Relaxed structures: BaIn2S2Se2

One point defect at a time was put into BaIn2S2Se2: Se vacancy; Ba-on-In antisite. The perfect cell has 28 atoms. Its lattice was held, and the atoms relaxed.

A neutral Se vacancy in BaIn2S2Se2 (Cccm), 28-atom cell, relaxed in r2SCAN:
27
Lattice="6.7098 0 0 0 -11.2816 0 -3.3549 5.6408 -11.2322" pbc="T T T"
S -1.877 -4.663 -11.155
In -0.016 -3.056 -11.227
In -3.339 -2.585 -11.227
S -1.478 -0.977 -11.155
S 1.477 0.96 -11.194
In 3.327 2.584 -11.223
In 0.028 3.057 -11.223
S 1.878 4.681 -11.194
Se -1.677 2.82 -9.254
Se 1.677 -2.82 -9.238
Ba 3.281 -5.677 -8.398
Ba 0.074 0.036 -8.398
Se 1.677 2.82 -7.561
In -0.156 -2.997 -5.767
In 3.511 -2.644 -5.767
S 1.831 -4.611 -5.695
S 1.524 -1.03 -5.695
In -0.026 -8.213 -5.6
S 4.822 -6.605 -5.618
S -1.467 0.964 -5.618
In 3.381 2.572 -5.6
Se 1.677 -8.461 -3.641
Se 5.032 -2.82 -3.553
Ba 3.34 -5.586 -2.832
Ba 0.015 -0.054 -2.832
Se 5.032 -8.461 -1.954
Se 1.677 -2.82 -1.937

A neutral Se vacancy in BaIn2S2Se2 (Cccm), 28-atom cell, relaxed in PBEsol:
27
Lattice="6.6478 0 0 0 -11.1075 0 -3.3239 5.5537 -11.0007" pbc="T T T"
In -0.012 -3.022 -10.999
In -3.312 -2.532 -10.999
S 1.453 0.91 -10.965
S 1.871 4.644 -10.965
S -1.875 -4.623 -10.932
S -1.449 -0.931 -10.932
Se 1.662 -2.777 -9
Se -1.662 2.777 -9.023
Ba 3.262 -5.583 -8.226
Ba 0.061 0.029 -8.226
Se 1.662 2.777 -7.461
S 1.825 -4.57 -5.566
In -0.154 -2.959 -5.641
In 3.478 -2.595 -5.641
S 1.499 -0.983 -5.566
In -0.023 -8.076 -5.491
S 4.766 -6.469 -5.504
S -1.442 0.915 -5.504
In 3.347 2.522 -5.491
Se 1.662 -8.331 -3.523
Se 4.986 -2.777 -3.426
Ba 3.308 -5.507 -2.769
Ba 0.016 -0.046 -2.769
Se 4.986 -8.331 -1.969
Se 1.662 -2.777 -1.954
In 6.621 -3.017 0
In 3.351 -2.536 0

A neutral Ba-on-In antisite in BaIn2S2Se2 (Cccm), 28-atom cell, spin-polarized, relaxed in r2SCAN:
28
Lattice="6.7098 0 0 0 -11.2816 0 -3.3549 5.6408 -11.2322" pbc="T T T"
Se 1.81 -2.824 -9.256
Se -2.058 2.483 -9.061
Ba 3.43 -5.659 -8.368
Ba 0.023 -0.002 -8.445
Se -1.64 -2.839 -7.553
Se 1.567 2.892 -7.597
In 3.295 -2.595 -5.67
In 3.356 2.591 -5.699
In -0.06 -8.236 -5.562
S 4.817 -6.604 -5.601
S 1.846 -4.677 -5.633
S 1.462 -0.963 -5.631
S -1.509 0.964 -5.599
In 0.001 -3.049 -5.533
Se 1.715 -8.48 -3.679
Se 4.922 -2.749 -3.635
Ba 0.075 -0.019 -2.864
Ba 3.378 -5.643 -2.787
Se 1.297 -3.158 -2.172
Se 5.165 -8.465 -1.976
S 1.726 -10.303 0
In 3.487 -8.595 0
In 0.135 -8.269 0
S 1.932 -6.621 0
S 4.62 -4.682 0
In 6.574 -3.288 0
Ba 3.172 -1.897 0
S 5.849 -0.847 0

A neutral Ba-on-In antisite in BaIn2S2Se2 (Cccm), 28-atom cell, spin-polarized, relaxed in PBEsol (doubtful):
28
Lattice="6.6478 0 0 0 -11.1075 0 -3.3239 5.5537 -11.0007" pbc="T T T"
Se 1.789 -2.773 -9.015
Se -2.02 2.462 -8.821
Ba 0.014 -0.013 -8.256
Ba 3.406 -5.566 -8.193
Se 1.541 2.841 -7.523
Se -1.619 -2.803 -7.423
In 3.324 2.532 -5.617
In -0.058 -8.109 -5.466
S 4.759 -6.479 -5.488
S 1.841 -4.65 -5.518
In 3.266 -2.555 -5.535
S 1.435 -0.925 -5.512
S -1.483 0.904 -5.483
In 0 -3.021 -5.384
Se 1.705 -8.357 -3.578
Se 4.865 -2.713 -3.478
Ba 0.082 -0.012 -2.807
Ba 3.338 -5.566 -2.745
Se 1.304 -3.092 -2.179
Se 5.113 -8.326 -1.986
S 1.673 -10.163 0
In 3.449 -8.469 0
In 0.122 -8.108 0
S 1.926 -6.468 0
S 4.57 -4.624 0
In 6.538 -3.241 0
Ba 3.151 -1.865 0
S 5.803 -0.807 0
